Relaxed structures from a DFT study of Tl substituting for Au at the Σ7 (321)[-111] symmetric tilt grain boundary in fcc Au; one Tl atom per 0.32 nm² of boundary, pulled along its normal at 0 K with the lateral lattice held, 44-site bicrystal 5.1 Å across at its narrowest with boundaries 12 Å apart

They can include metastable forms, forms that only their symmetry keeps from distorting, and reference structures, such as a clean host or a free molecule. Many lattices were held, and may come from another functional. Learned potentials proposed many of the starting structures, and made any amorphous part.

A periodic cell (42 Au and 2 Tl atoms), relaxed in RPBE with the lattice held, which leaves a tensile stress of 4.1 GPa along z:
44
Lattice="4.8478 4.5347 0 -2.4239 4.5347 0 0 0 28.3161" pbc="T T T"
Tl 1.18 7.176 0.114
Au -0.491 4.263 0.502
Au -0.489 1.306 1.032
Au 1.917 4.545 2.173
Au -0.518 6.094 2.79
Au -0.535 3.174 3.297
Au 4.262 4.774 3.802
Au 1.894 6.449 4.475
Au 1.88 3.446 5.067
Au -0.595 5.045 5.617
Au -0.6 2.157 6.211
Au 1.817 8.316 6.794
Au 1.772 5.317 7.368
Au 1.767 2.407 7.956
Au -0.659 4.053 8.548
Au 4.135 5.649 9.094
Au 1.698 7.184 9.687
Au 1.754 4.326 10.375
Au -0.714 5.932 10.866
Au -0.733 2.999 11.368
Au 4.101 4.555 11.987
Au 1.657 3.243 13.16
Au -0.76 4.824 13.64
Tl 2.412 6.48 14.04
Au 0.814 1.999 15.714
Au 0.688 4.81 16.201
Au 3.092 3.181 17.014
Au 3.071 6.071 17.375
Au -1.804 4.452 17.934
Au 0.549 2.791 18.588
Au 0.603 5.66 19.197
Au 3.025 4.05 19.832
Au 3.025 6.984 20.356
Au 0.627 0.809 20.941
Au 0.613 3.678 21.523
Au 0.635 6.574 22.109
Au 3.06 4.973 22.626
Au -1.788 3.366 23.258
Au 0.69 1.702 23.884
Au 0.624 4.566 24.53
Au 3.015 2.946 25.092
Au 2.997 5.84 25.44
Au -1.863 4.214 26.227
Au 0.393 2.475 26.8

A periodic cell (44 Au atoms), relaxed in r2SCAN with the lattice held, which leaves a compressive stress of 0.2 GPa along z:
44
Lattice="4.7654 4.4576 0 -2.3827 4.4576 0 0 0 24.8526" pbc="T T T"
Au 4.035 5.588 0.608
Au 1.853 7.283 1.014
Au 1.721 4.178 1.454
Au -0.589 5.852 2.02
Au -0.582 3.063 2.656
Au 4.178 4.624 3.255
Au 1.792 6.183 3.7
Au 1.798 3.33 4.27
Au -0.58 4.945 4.843
Au -0.602 2.073 5.413
Au 1.78 8.113 5.957
Au 1.784 5.259 6.48
Au 1.783 2.385 7.026
Au -0.622 3.971 7.595
Au 4.148 5.586 8.169
Au 1.773 7.19 8.738
Au 1.769 4.29 9.183
Au -0.62 5.851 9.783
Au -0.612 3.063 10.419
Au 4.227 4.736 10.985
Au 1.712 6.09 11.424
Au 1.912 3.328 11.831
Au -1.653 3.326 13.033
Au 0.526 1.63 13.444
Au 0.657 4.738 13.885
Au 2.97 3.066 14.442
Au 2.959 5.853 15.084
Au -1.802 4.289 15.683
Au 0.586 2.733 16.127
Au 0.577 5.587 16.697
Au 2.955 3.972 17.269
Au 2.976 6.843 17.84
Au 0.593 0.803 18.386
Au 0.59 3.659 18.906
Au 0.591 6.533 19.451
Au 2.994 4.946 20.023
Au -1.776 3.33 20.596
Au 0.598 1.727 21.165
Au 0.604 4.628 21.609
Au 2.99 3.065 22.207
Au 2.98 5.852 22.851
Au -1.856 4.18 23.406
Au 0.658 2.829 23.849
Au 0.455 5.59 24.259

A periodic cell (44 Au atoms), relaxed in r2SCAN with the lattice held, which leaves a tensile stress of 4.1 GPa along z:
44
Lattice="4.7654 4.4576 0 -2.3827 4.4576 0 0 0 25.5981" pbc="T T T"
Au 4.082 5.567 0.614
Au 1.869 7.245 1.1
Au 1.747 4.18 1.522
Au -0.558 5.833 2.082
Au -0.548 3.032 2.754
Au 4.209 4.619 3.341
Au 1.81 6.176 3.848
Au 1.815 3.323 4.404
Au -0.568 4.934 4.996
Au -0.597 2.062 5.581
Au 1.781 8.117 6.124
Au 1.775 5.253 6.691
Au 1.769 2.39 7.231
Au -0.639 3.977 7.819
Au 4.126 5.588 8.41
Au 1.749 7.193 8.964
Au 1.734 4.292 9.472
Au -0.656 5.881 10.06
Au -0.647 3.079 10.728
Au 4.198 4.734 11.295
Au 1.693 6.127 11.713
Au 1.861 3.348 12.198
Au -1.703 3.341 13.411
Au 0.508 1.662 13.899
Au 0.628 4.726 14.328
Au 2.934 3.075 14.876
Au 2.923 5.878 15.554
Au -1.836 4.288 16.14
Au 0.563 2.732 16.647
Au 0.557 5.587 17.204
Au 2.939 3.976 17.793
Au 2.968 6.848 18.381
Au 0.589 0.795 18.923
Au 0.595 3.658 19.49
Au 0.599 6.52 20.031
Au 3.01 4.935 20.617
Au -1.756 3.324 21.208
Au 0.621 1.718 21.765
Au 0.638 4.621 22.272
Au 3.026 3.032 22.858
Au 3.016 5.833 23.533
Au -1.828 4.18 24.089
Au 0.676 2.79 24.512
Au 0.506 5.568 24.999

A periodic cell (44 Au atoms), relaxed in r2SCAN with the lattice held, which leaves a tensile stress of 7.2 GPa along z:
44
Lattice="4.7654 4.4576 0 -2.3827 4.4576 0 0 0 26.3437" pbc="T T T"
Au 4.105 5.543 0.601
Au 1.847 7.207 1.209
Au 1.763 4.239 1.637
Au -0.576 5.851 2.137
Au -0.532 3.029 2.836
Au 4.233 4.633 3.427
Au 1.823 6.194 4.008
Au 1.824 3.334 4.54
Au -0.559 4.938 5.148
Au -0.579 2.066 5.743
Au 1.791 8.126 6.291
Au 1.782 5.255 6.887
Au 1.769 2.401 7.438
Au -0.634 3.986 8.033
Au 4.131 5.59 8.639
Au 1.749 7.188 9.171
Au 1.721 4.291 9.753
Au -0.662 5.896 10.344
Au -0.619 3.075 11.043
Au 4.191 4.686 11.545
Au 1.724 6.175 11.967
Au 1.848 3.382 12.58
Au -1.723 3.374 13.772
Au 0.535 1.71 14.378
Au 0.616 4.676 14.816
Au 2.957 3.066 15.307
Au 2.913 5.889 16.007
Au -1.854 4.285 16.599
Au 0.558 2.723 17.181
Au 0.557 5.585 17.714
Au 2.939 3.981 18.32
Au 2.959 6.855 18.914
Au 0.588 0.795 19.464
Au 0.598 3.666 20.06
Au 0.61 6.521 20.61
Au 3.013 4.937 21.204
Au -1.752 3.334 21.81
Au 0.63 1.737 22.345
Au 0.659 4.632 22.926
Au 3.041 3.029 23.516
Au 2.998 5.852 24.216
Au -1.811 4.241 24.712
Au 0.655 2.751 25.145
Au 0.53 5.545 25.751

A periodic cell (44 Au atoms), relaxed in r2SCAN with the lattice held, which leaves a tensile stress of 9.2 GPa along z:
44
Lattice="4.7654 4.4576 0 -2.3827 4.4576 0 0 0 27.0893" pbc="T T T"
Au 4.095 5.509 0.564
Au 1.811 7.169 1.338
Au 1.776 4.29 1.775
Au -0.633 5.851 2.153
Au -0.526 3.032 2.925
Au 4.253 4.642 3.526
Au 1.84 6.213 4.185
Au 1.828 3.343 4.679
Au -0.553 4.944 5.306
Au -0.558 2.067 5.907
Au 1.796 8.131 6.473
Au 1.784 5.256 7.081
Au 1.757 2.404 7.648
Au -0.633 3.983 8.248
Au 4.133 5.582 8.874
Au 1.74 7.169 9.372
Au 1.709 4.281 10.029
Au -0.661 5.891 10.628
Au -0.558 3.07 11.395
Au 4.185 4.632 11.783
Au 1.765 6.208 12.217
Au 1.861 3.411 12.986
Au -1.715 3.41 14.114
Au 0.572 1.751 14.879
Au 0.608 4.631 15.319
Au 3.012 3.07 15.704
Au 2.91 5.891 16.469
Au -1.869 4.281 17.069
Au 0.545 2.71 17.726
Au 0.556 5.58 18.224
Au 2.937 3.981 18.85
Au 2.944 6.859 19.449
Au 0.588 0.795 20.016
Au 0.601 3.67 20.624
Au 0.628 6.521 21.19
Au 3.018 4.941 21.791
Au -1.749 3.341 22.417
Au 0.645 1.754 22.913
Au 0.676 4.642 23.572
Au 3.046 3.032 24.171
Au 2.944 5.852 24.937
Au -1.798 4.291 25.323
Au 0.619 2.712 25.76
Au 0.525 5.51 26.53

A periodic cell (44 Au atoms), relaxed in r2SCAN with the lattice held, which leaves a tensile stress of 9.9 GPa along z:
44
Lattice="4.7654 4.4576 0 -2.3827 4.4576 0 0 0 27.8349" pbc="T T T"
Au 3.997 5.569 0.496
Au 1.716 7.241 1.477
Au 1.732 4.415 1.898
Au -0.777 5.921 2.109
Au -0.566 3.129 3.032
Au 4.233 4.727 3.647
Au 1.847 6.301 4.357
Au 1.819 3.413 4.811
Au -0.549 4.997 5.465
Au -0.536 2.095 6.065
Au 1.802 8.14 6.668
Au 1.79 5.246 7.256
Au 1.745 2.375 7.86
Au -0.625 3.93 8.46
Au 4.152 5.514 9.113
Au 1.743 7.082 9.569
Au 1.737 4.197 10.278
Au -0.614 5.794 10.892
Au -0.412 2.997 11.797
Au 4.23 4.506 12.025
Au 1.865 6.139 12.452
Au 1.958 3.35 13.421
Au -1.602 3.354 14.411
Au 0.678 1.678 15.395
Au 0.662 4.504 15.816
Au 3.173 2.997 16.025
Au 2.961 5.79 16.951
Au -1.839 4.192 17.565
Au 0.545 2.618 18.278
Au 0.575 5.507 18.728
Au 2.943 3.922 19.383
Au 2.928 6.826 19.985
Au 0.591 0.783 20.589
Au 0.603 3.68 21.175
Au 0.648 6.551 21.78
Au 3.018 4.996 22.382
Au -1.759 3.413 23.031
Au 0.651 1.842 23.488
Au 0.657 4.725 24.198
Au 3.009 3.128 24.812
Au 2.807 5.924 25.714
Au -1.837 4.414 25.947
Au 0.53 2.783 26.371
Au 0.438 5.57 27.339

A periodic cell (44 Au atoms), relaxed in r2SCAN with the lattice held, which leaves a tensile stress of 10.3 GPa along z:
44
Lattice="4.7654 4.4576 0 -2.3827 4.4576 0 0 0 28.5805" pbc="T T T"
Au 3.918 5.508 0.412
Au 1.634 7.241 1.62
Au 1.683 4.446 1.965
Au 1.462 1.483 2.071
Au -0.589 3.208 3.185
Au 4.195 4.791 3.747
Au 1.86 6.398 4.527
Au 1.826 3.51 4.976
Au -0.539 5.075 5.629
Au -0.507 2.153 6.213
Au 1.819 8.178 6.869
Au 1.798 5.263 7.434
Au 1.739 2.368 8.082
Au -0.617 3.897 8.675
Au 4.164 5.464 9.328
Au 1.744 7.028 9.779
Au 1.779 4.166 10.54
Au -0.582 5.746 11.119
Au -0.274 2.996 12.185
Au 4.278 4.485 12.315
Au 1.946 6.147 12.687
Au 2.032 3.405 13.861
Au -1.522 3.409 14.707
Au 0.756 1.687 15.908
Au 0.706 4.483 16.26
Au 0.928 7.445 16.364
Au 2.984 5.723 17.47
Au -1.803 4.138 18.038
Au 0.534 2.529 18.816
Au 0.571 5.418 19.262
Au 2.935 3.851 19.914
Au 2.904 6.772 20.503
Au 0.576 0.744 21.156
Au 0.599 3.66 21.72
Au 0.657 6.552 22.367
Au 3.011 5.021 22.965
Au -1.77 3.454 23.616
Au 0.652 1.89 24.064
Au 0.616 4.751 24.827
Au 2.976 3.169 25.411
Au 2.669 5.922 26.472
Au -1.881 4.432 26.599
Au 0.449 2.77 26.974
Au 0.358 5.526 28.147

A periodic cell (44 Au atoms), relaxed in r2SCAN with the lattice held, which leaves a tensile stress of 7.7 GPa along z:
44
Lattice="4.7654 4.4576 0 -2.3827 4.4576 0 0 0 29.326" pbc="T T T"
Au 3.837 4.749 0.272
Au 1.142 4.289 0.976
Au 1.366 1.536 1.713
Au 3.168 3.617 2.756
Au 0.342 3.515 3.619
Au 0.318 0.686 4.196
Au 2.678 6.853 4.803
Au 2.707 4.019 5.498
Au 0.314 5.582 5.86
Au 0.315 2.72 6.513
Au -2.047 4.355 7.163
Au 2.627 5.943 7.734
Au 2.581 3.094 8.347
Au 0.243 4.68 8.942
Au 0.253 1.809 9.492
Au 2.61 7.83 9.942
Au 2.539 4.972 10.722
Au 0.274 6.665 11.314
Au 0.424 0.844 12.205
Au 2.934 6.927 12.708
Au 0.581 4.084 12.821
Au 3.173 4.056 13.756
Au -1.438 4.167 14.935
Au 1.255 4.629 15.638
Au 1.032 7.382 16.377
Au -0.77 5.298 17.418
Au 2.06 5.399 18.279
Au 2.082 8.228 18.86
Au -0.278 2.063 19.465
Au -0.309 4.897 20.16
Au 2.085 3.333 20.524
Au 2.083 6.195 21.175
Au 4.444 4.561 21.826
Au -0.231 2.974 22.397
Au -0.186 5.822 23.009
Au 2.152 4.238 23.604
Au 2.141 7.108 24.155
Au -0.215 1.087 24.605
Au -0.144 3.948 25.384
Au 2.123 2.255 25.976
Au 1.974 8.074 26.868
Au -0.536 1.992 27.372
Au 1.818 4.834 27.484
Au -0.774 4.864 28.417

A periodic cell (44 Au atoms), relaxed in r2SCAN with the lattice held, which leaves a tensile stress of 10.3 GPa along z:
44
Lattice="4.7654 4.4576 0 -2.3827 4.4576 0 0 0 28.7669" pbc="T T T"
Au 3.886 5.456 0.391
Au 1.589 7.225 1.664
Au 1.648 4.434 1.96
Au 1.41 1.473 2.059
Au -0.605 3.223 3.23
Au 4.165 4.804 3.761
Au 1.853 6.424 4.57
Au 1.823 3.537 5.026
Au -0.539 5.096 5.671
Au -0.504 2.169 6.244
Au 1.828 8.195 6.919
Au 1.805 5.275 7.479
Au 1.74 2.376 8.134
Au -0.609 3.902 8.726
Au 4.173 5.466 9.379
Au 1.751 7.029 9.829
Au 1.799 4.172 10.602
Au -0.568 5.75 11.169
Au -0.232 3.012 12.277
Au 4.299 4.498 12.386
Au 1.98 6.168 12.741
Au 2.057 3.445 13.965
Au -1.496 3.457 14.778
Au 0.787 1.707 16.045
Au 0.727 4.497 16.36
Au 0.971 7.459 16.446
Au 2.989 5.713 17.611
Au -1.785 4.13 18.149
Au 0.532 2.505 18.959
Au 0.567 5.393 19.409
Au 2.932 3.832 20.051
Au 2.892 6.755 20.636
Au 0.564 0.727 21.306
Au 0.59 3.646 21.861
Au 0.65 6.542 22.519
Au 2.998 5.012 23.115
Au -1.785 3.451 23.763
Au 0.637 1.887 24.211
Au 0.587 4.74 24.988
Au 2.95 3.162 25.558
Au 2.616 5.902 26.662
Au -1.915 4.414 26.764
Au 0.406 2.746 27.126
Au 0.315 5.49 28.34

A periodic cell (44 Au atoms), relaxed in PBEsol with the lattice held, which leaves a tensile stress of 0.0 GPa along z:
44
Lattice="4.7135 4.4091 0 -2.3567 4.4091 0 0 0 24.5818" pbc="T T T"
Au 3.995 5.526 0.591
Au 1.843 7.206 0.99
Au 1.714 4.139 1.444
Au -0.584 5.788 1.986
Au -0.57 3.027 2.622
Au 4.136 4.573 3.213
Au 1.772 6.115 3.645
Au 1.782 3.29 4.218
Au -0.573 4.888 4.782
Au -0.593 2.051 5.345
Au 1.765 8.022 5.889
Au 1.769 5.202 6.399
Au 1.77 2.355 6.943
Au -0.608 3.927 7.506
Au 4.109 5.524 8.069
Au 1.762 7.108 8.642
Au 1.755 4.242 9.074
Au -0.609 5.786 9.667
Au -0.596 3.025 10.3
Au 4.178 4.674 10.845
Au 1.691 6.017 11.299
Au 1.895 3.288 11.696
Au -1.643 3.288 12.884
Au 0.51 1.609 13.278
Au 0.641 4.675 13.732
Au 2.938 3.025 14.28
Au 2.926 5.785 14.912
Au -1.778 4.242 15.504
Au 0.585 2.697 15.936
Au 0.576 5.522 16.51
Au 2.932 3.925 17.074
Au 2.953 6.762 17.635
Au 0.595 0.79 18.18
Au 0.591 3.61 18.69
Au 0.591 6.458 19.234
Au 2.967 4.885 19.796
Au -1.748 3.288 20.359
Au 0.599 1.704 20.934
Au 0.605 4.57 21.365
Au 2.969 3.027 21.958
Au 2.958 5.789 22.587
Au -1.817 4.138 23.139
Au 0.671 2.794 23.592
Au 0.468 5.524 23.985

A periodic cell (44 Au atoms), relaxed in PBEsol with the lattice held, which leaves a tensile stress of 5.0 GPa along z:
44
Lattice="4.7135 4.4091 0 -2.3567 4.4091 0 0 0 25.3193" pbc="T T T"
Au 4.052 5.505 0.601
Au 1.866 7.166 1.073
Au 1.742 4.141 1.503
Au -0.547 5.773 2.055
Au -0.536 2.998 2.719
Au 4.165 4.566 3.299
Au 1.791 6.108 3.789
Au 1.799 3.284 4.352
Au -0.561 4.877 4.932
Au -0.587 2.042 5.51
Au 1.765 8.027 6.053
Au 1.761 5.197 6.603
Au 1.757 2.364 7.146
Au -0.626 3.938 7.724
Au 4.083 5.532 8.304
Au 1.736 7.116 8.867
Au 1.718 4.247 9.357
Au -0.651 5.817 9.936
Au -0.639 3.043 10.607
Au 4.14 4.674 11.146
Au 1.661 6.053 11.582
Au 1.836 3.307 12.059
Au -1.71 3.31 13.26
Au 0.476 1.649 13.731
Au 0.599 4.675 14.165
Au 2.889 3.043 14.715
Au 2.878 5.818 15.379
Au -1.823 4.25 15.958
Au 0.551 2.708 16.447
Au 0.542 5.533 17.012
Au 2.903 3.94 17.592
Au 2.928 6.776 18.169
Au 0.576 0.792 18.713
Au 0.58 3.62 19.262
Au 0.585 6.454 19.806
Au 2.968 4.88 20.384
Au -1.742 3.286 20.963
Au 0.606 1.702 21.527
Au 0.624 4.571 22.016
Au 2.992 3.001 22.596
Au 2.98 5.776 23.267
Au -1.798 4.146 23.803
Au 0.679 2.764 24.242
Au 0.506 5.51 24.717

A periodic cell (44 Au atoms), relaxed in PBEsol with the lattice held, which leaves a tensile stress of 8.6 GPa along z:
44
Lattice="4.7135 4.4091 0 -2.3567 4.4091 0 0 0 26.0567" pbc="T T T"
Au 4.087 5.482 0.596
Au 1.859 7.128 1.176
Au 1.768 4.184 1.619
Au -0.547 5.78 2.122
Au -0.515 2.988 2.809
Au 4.186 4.571 3.389
Au 1.799 6.115 3.944
Au 1.804 3.285 4.495
Au -0.56 4.872 5.087
Au -0.582 2.036 5.672
Au 1.763 8.027 6.222
Au 1.753 5.192 6.802
Au 1.743 2.365 7.355
Au -0.637 3.937 7.939
Au 4.069 5.522 8.531
Au 1.718 7.103 9.083
Au 1.688 4.24 9.636
Au -0.681 5.821 10.217
Au -0.651 3.029 10.902
Au 4.104 4.627 11.411
Au 1.657 6.09 11.851
Au 1.785 3.326 12.429
Au -1.748 3.329 13.624
Au 0.479 1.683 14.208
Au 0.571 4.629 14.642
Au 2.886 3.031 15.152
Au 2.854 5.823 15.839
Au -1.846 4.241 16.419
Au 0.541 2.696 16.973
Au 0.535 5.525 17.524
Au 2.898 3.938 18.117
Au 2.922 6.775 18.701
Au 0.575 0.783 19.252
Au 0.585 3.618 19.832
Au 0.597 6.445 20.383
Au 2.976 4.872 20.969
Au -1.731 3.285 21.561
Au 0.623 1.704 22.111
Au 0.65 4.568 22.665
Au 3.02 2.985 23.246
Au 2.991 5.776 23.931
Au -1.767 4.178 24.442
Au 0.683 2.715 24.877
Au 0.555 5.478 25.459

A periodic cell (44 Au atoms), relaxed in PBEsol with the lattice held, which leaves a tensile stress of 11.0 GPa along z:
44
Lattice="4.7135 4.4091 0 -2.3567 4.4091 0 0 0 26.7942" pbc="T T T"
Au 4.108 5.473 0.572
Au 1.844 7.112 1.289
Au 1.794 4.244 1.736
Au -0.567 5.8 2.179
Au -0.5 3.001 2.896
Au 4.205 4.59 3.485
Au 1.809 6.137 4.098
Au 1.807 3.298 4.632
Au -0.558 4.877 5.24
Au -0.575 2.035 5.83
Au 1.763 8.026 6.398
Au 1.751 5.185 6.988
Au 1.731 2.36 7.556
Au -0.642 3.928 8.146
Au 4.063 5.505 8.754
Au 1.705 7.075 9.288
Au 1.665 4.215 9.901
Au -0.699 5.804 10.49
Au -0.634 3.003 11.205
Au 4.077 4.56 11.652
Au 1.67 6.1 12.099
Au 1.762 3.33 12.812
Au -1.774 3.328 13.971
Au 0.493 1.69 14.684
Au 0.542 4.557 15.133
Au 2.903 3 15.581
Au 2.838 5.802 16.293
Au -1.868 4.213 16.882
Au 0.528 2.665 17.495
Au 0.53 5.503 18.03
Au 2.896 3.926 18.636
Au 2.912 6.767 19.228
Au 0.574 0.775 19.795
Au 0.587 3.617 20.386
Au 0.605 6.443 20.953
Au 2.978 4.875 21.544
Au -1.726 3.298 22.152
Au 0.631 1.728 22.686
Au 0.672 4.588 23.299
Au 3.036 2.999 23.888
Au 2.973 5.801 24.6
Au -1.738 4.244 25.048
Au 0.668 2.703 25.498
Au 0.578 5.474 26.209

A periodic cell (44 Au atoms), relaxed in PBEsol with the lattice held, which leaves a tensile stress of 12.2 GPa along z:
44
Lattice="4.7135 4.4091 0 -2.3567 4.4091 0 0 0 27.5317" pbc="T T T"
Au 4.069 5.582 0.517
Au 1.804 7.226 1.405
Au 1.798 4.407 1.858
Au -0.637 5.914 2.182
Au -0.506 3.119 2.991
Au 4.219 4.697 3.603
Au 1.819 6.231 4.249
Au 1.808 3.369 4.755
Au -0.55 4.931 5.401
Au -0.56 2.066 5.997
Au 1.766 8.038 6.583
Au 1.758 5.179 7.173
Au 1.731 2.333 7.762
Au -0.639 3.876 8.357
Au 4.071 5.436 8.996
Au 1.705 6.984 9.512
Au 1.66 4.108 10.156
Au -0.69 5.687 10.764
Au -0.572 2.886 11.549
Au 4.073 4.399 11.904
Au 1.708 5.987 12.356
Au 1.787 3.217 13.223
Au 2.987 7.626 14.284
Au 0.54 1.574 15.167
Au 0.548 4.397 15.618
Au 2.98 2.886 15.948
Au 2.852 5.683 16.755
Au -1.872 4.104 17.364
Au 0.529 2.57 18.009
Au 0.541 5.432 18.52
Au 2.898 3.87 19.163
Au 2.911 6.736 19.758
Au 0.582 0.763 20.345
Au 0.589 3.622 20.936
Au 0.619 6.469 21.522
Au 2.987 4.926 22.119
Au -1.726 3.365 22.763
Au 0.642 1.819 23.272
Au 0.684 4.695 23.917
Au 3.032 3.117 24.529
Au 2.906 5.914 25.326
Au -1.732 4.405 25.664
Au 0.631 2.815 26.118
Au 0.546 5.583 26.998

A periodic cell (44 Au atoms), relaxed in PBEsol with the lattice held, which leaves a tensile stress of 12.6 GPa along z:
44
Lattice="4.7135 4.4091 0 -2.3567 4.4091 0 0 0 28.2691" pbc="T T T"
Au 3.964 5.527 0.422
Au 1.718 7.213 1.558
Au 1.757 4.434 1.992
Au 1.562 1.48 2.104
Au -0.532 3.154 3.138
Au 4.2 4.724 3.731
Au 1.832 6.274 4.425
Au 1.805 3.414 4.914
Au -0.546 4.97 5.568
Au -0.543 2.092 6.156
Au 1.768 8.055 6.768
Au 1.76 5.194 7.361
Au 1.715 2.336 7.966
Au -0.643 3.866 8.559
Au 4.077 5.423 9.217
Au 1.693 6.964 9.707
Au 1.676 4.098 10.388
Au -0.663 5.664 10.995
Au -0.432 2.908 11.96
Au 4.105 4.367 12.134
Au 1.787 5.999 12.577
Au 1.872 3.257 13.67
Au -1.615 3.258 14.558
Au 0.623 1.578 15.685
Au 0.587 4.358 16.121
Au 0.777 7.314 16.233
Au 2.874 5.642 17.262
Au -1.858 4.072 17.86
Au 0.512 2.521 18.551
Au 0.54 5.383 19.041
Au 2.892 3.826 19.695
Au 2.889 6.703 20.284
Au 0.581 0.742 20.893
Au 0.587 3.604 21.488
Au 0.635 6.463 22.095
Au 2.992 4.934 22.686
Au -1.728 3.377 23.342
Au 0.657 1.834 23.834
Au 0.67 4.698 24.517
Au 3.011 3.132 25.119
Au 2.767 5.882 26.107
Au -1.762 4.425 26.264
Au 0.555 2.792 26.703
Au 0.465 5.526 27.814

A periodic cell (44 Au atoms), relaxed in PBEsol with the lattice held, which leaves a tensile stress of 9.2 GPa along z:
44
Lattice="4.7135 4.4091 0 -2.3567 4.4091 0 0 0 29.744" pbc="T T T"
Au -1.974 4.605 0.676
Au 2.699 6.185 0.973
Au 2.638 3.429 1.701
Au 0.298 5.053 2.322
Au 0.252 2.181 2.78
Au 2.594 8.12 3.458
Au 2.596 5.318 4
Au 2.534 2.479 4.639
Au 0.165 4.034 5.146
Au 0.182 1.137 5.756
Au 2.454 7.17 6.385
Au 2.489 4.387 6.901
Au 0.183 3.076 7.817
Au 0.224 5.985 7.902
Au 2.745 6.186 9.142
Au 0.704 1.647 10.108
Au 0.865 6.388 11.255
Au -1.282 3.285 11.507
Au 3.237 4.844 11.673
Au 0.966 1.324 12.86
Au 0.973 4.221 13.307
Au 3.498 4.513 14.445
Au -0.975 4.609 15.357
Au 1.549 4.984 16.4
Au 1.649 7.932 16.984
Au -0.724 4.621 18.115
Au 1.494 6.004 19.066
Au 3.833 4.44 19.65
Au -0.952 2.841 20.319
Au -0.931 5.721 20.775
Au 1.398 4.151 21.311
Au 1.337 6.998 21.952
Au 3.712 5.445 22.544
Au -1.015 3.907 23.147
Au 1.328 2.373 23.69
Au 1.33 5.235 24.257
Au 3.657 3.687 24.867
Au -1.045 2.11 25.463
Au -1.099 5.005 26.016
Au 1.238 3.438 26.645
Au 1.206 6.296 27.081
Au 3.412 4.674 28.093
Au -1.245 3.14 28.176
Au 0.814 4.613 29.329

A periodic cell (44 Au atoms), relaxed in PBEsol with the lattice held, which leaves a tensile stress of 12.8 GPa along z:
44
Lattice="4.7135 4.4091 0 -2.3567 4.4091 0 0 0 28.6378" pbc="T T T"
Au 3.932 5.464 0.383
Au 1.665 7.211 1.645
Au 1.727 4.447 2.043
Au 1.489 1.47 2.099
Au -0.536 3.179 3.244
Au 4.185 4.741 3.804
Au 1.838 6.304 4.515
Au 1.812 3.449 5.018
Au -0.539 5 5.668
Au -0.531 2.114 6.246
Au 1.777 8.071 6.868
Au 1.772 5.207 7.469
Au 1.723 2.34 8.082
Au -0.633 3.86 8.667
Au 4.088 5.414 9.324
Au 1.704 6.957 9.825
Au 1.7 4.096 10.515
Au -0.645 5.654 11.1
Au -0.373 2.917 12.128
Au 4.132 4.362 12.276
Au 1.833 6.007 12.702
Au 1.884 3.303 13.884
Au -1.551 3.307 14.698
Au 0.678 1.582 15.947
Au 0.623 4.352 16.355
Au 0.859 7.333 16.376
Au 2.882 5.624 17.538
Au -1.846 4.058 18.105
Au 0.506 2.498 18.815
Au 0.534 5.352 19.316
Au 2.884 3.802 19.966
Au 2.876 6.689 20.546
Au 0.571 0.735 21.167
Au 0.577 3.598 21.768
Au 0.629 6.465 22.384
Au 2.983 4.947 22.968
Au -1.737 3.395 23.621
Au 0.648 1.846 24.125
Au 0.646 4.702 24.821
Au 2.992 3.143 25.397
Au 2.681 5.858 26.496
Au -1.802 4.428 26.581
Au 0.492 2.783 26.995
Au 0.416 5.47 28.23

A periodic cell (44 Au atoms), relaxed in RPBE with the lattice held, which leaves a compressive stress of 0.4 GPa along z:
44
Lattice="4.8478 4.5347 0 -2.4239 4.5347 0 0 0 25.2823" pbc="T T T"
Au 4.085 5.677 0.612
Au 1.862 7.402 1.046
Au 1.735 4.261 1.503
Au -0.616 5.954 2.045
Au -0.603 3.107 2.708
Au 4.247 4.705 3.308
Au 1.813 6.288 3.775
Au 1.823 3.384 4.346
Au -0.596 5.026 4.925
Au -0.616 2.103 5.508
Au 1.809 8.25 6.055
Au 1.81 5.343 6.593
Au 1.812 2.422 7.142
Au -0.633 4.035 7.723
Au 4.222 5.675 8.302
Au 1.803 7.307 8.874
Au 1.799 4.36 9.34
Au -0.625 5.952 9.944
Au -0.614 3.103 10.592
Au 4.31 4.799 11.155
Au 1.757 6.2 11.607
Au 1.952 3.387 12.033
Au -1.676 3.384 13.255
Au 0.551 1.661 13.684
Au 0.678 4.797 14.14
Au 3.027 3.102 14.694
Au 3.016 5.95 15.347
Au -1.831 4.357 15.949
Au 0.6 2.77 16.417
Au 0.593 5.673 16.988
Au 3.012 4.032 17.566
Au 3.033 6.954 18.148
Au 0.608 0.806 18.698
Au 0.607 3.713 19.233
Au 0.606 6.635 19.784
Au 3.051 5.022 20.364
Au -1.802 3.383 20.944
Au 0.619 1.749 21.516
Au 0.623 4.694 21.982
Au 3.049 3.106 22.586
Au 3.04 5.956 23.227
Au -1.887 4.26 23.8
Au 0.668 2.855 24.251
Au 0.477 5.669 24.671

A periodic cell (44 Au atoms), relaxed in RPBE with the lattice held, which leaves a tensile stress of 2.9 GPa along z:
44
Lattice="4.8478 4.5347 0 -2.4239 4.5347 0 0 0 26.0407" pbc="T T T"
Au 4.137 5.633 0.615
Au 1.866 7.335 1.147
Au 1.765 4.274 1.593
Au -0.593 5.937 2.119
Au -0.572 3.072 2.801
Au 4.279 4.694 3.395
Au 1.836 6.282 3.94
Au 1.839 3.379 4.485
Au -0.583 5.016 5.079
Au -0.604 2.095 5.677
Au 1.815 8.259 6.225
Au 1.806 5.341 6.802
Au 1.803 2.434 7.35
Au -0.642 4.048 7.947
Au 4.206 5.686 8.542
Au 1.785 7.317 9.088
Au 1.767 4.37 9.631
Au -0.657 5.992 10.225
Au -0.636 3.127 10.904
Au 4.281 4.793 11.443
Au 1.754 6.262 11.878
Au 1.904 3.428 12.41
Au -1.724 3.425 13.635
Au 0.546 1.723 14.168
Au 0.649 4.788 14.61
Au 3.006 3.124 15.139
Au 2.984 5.988 15.821
Au -1.865 4.367 16.416
Au 0.577 2.779 16.96
Au 0.574 5.684 17.505
Au 2.998 4.046 18.1
Au 3.02 6.964 18.698
Au 0.601 0.801 19.245
Au 0.609 3.717 19.824
Au 0.614 6.623 20.369
Au 3.058 5.009 20.967
Au -1.79 3.371 21.564
Au 0.631 1.738 22.111
Au 0.648 4.685 22.652
Au 3.071 3.065 23.244
Au 3.049 5.93 23.924
Au -1.869 4.263 24.465
Au 0.661 2.795 24.9
Au 0.509 5.628 25.431
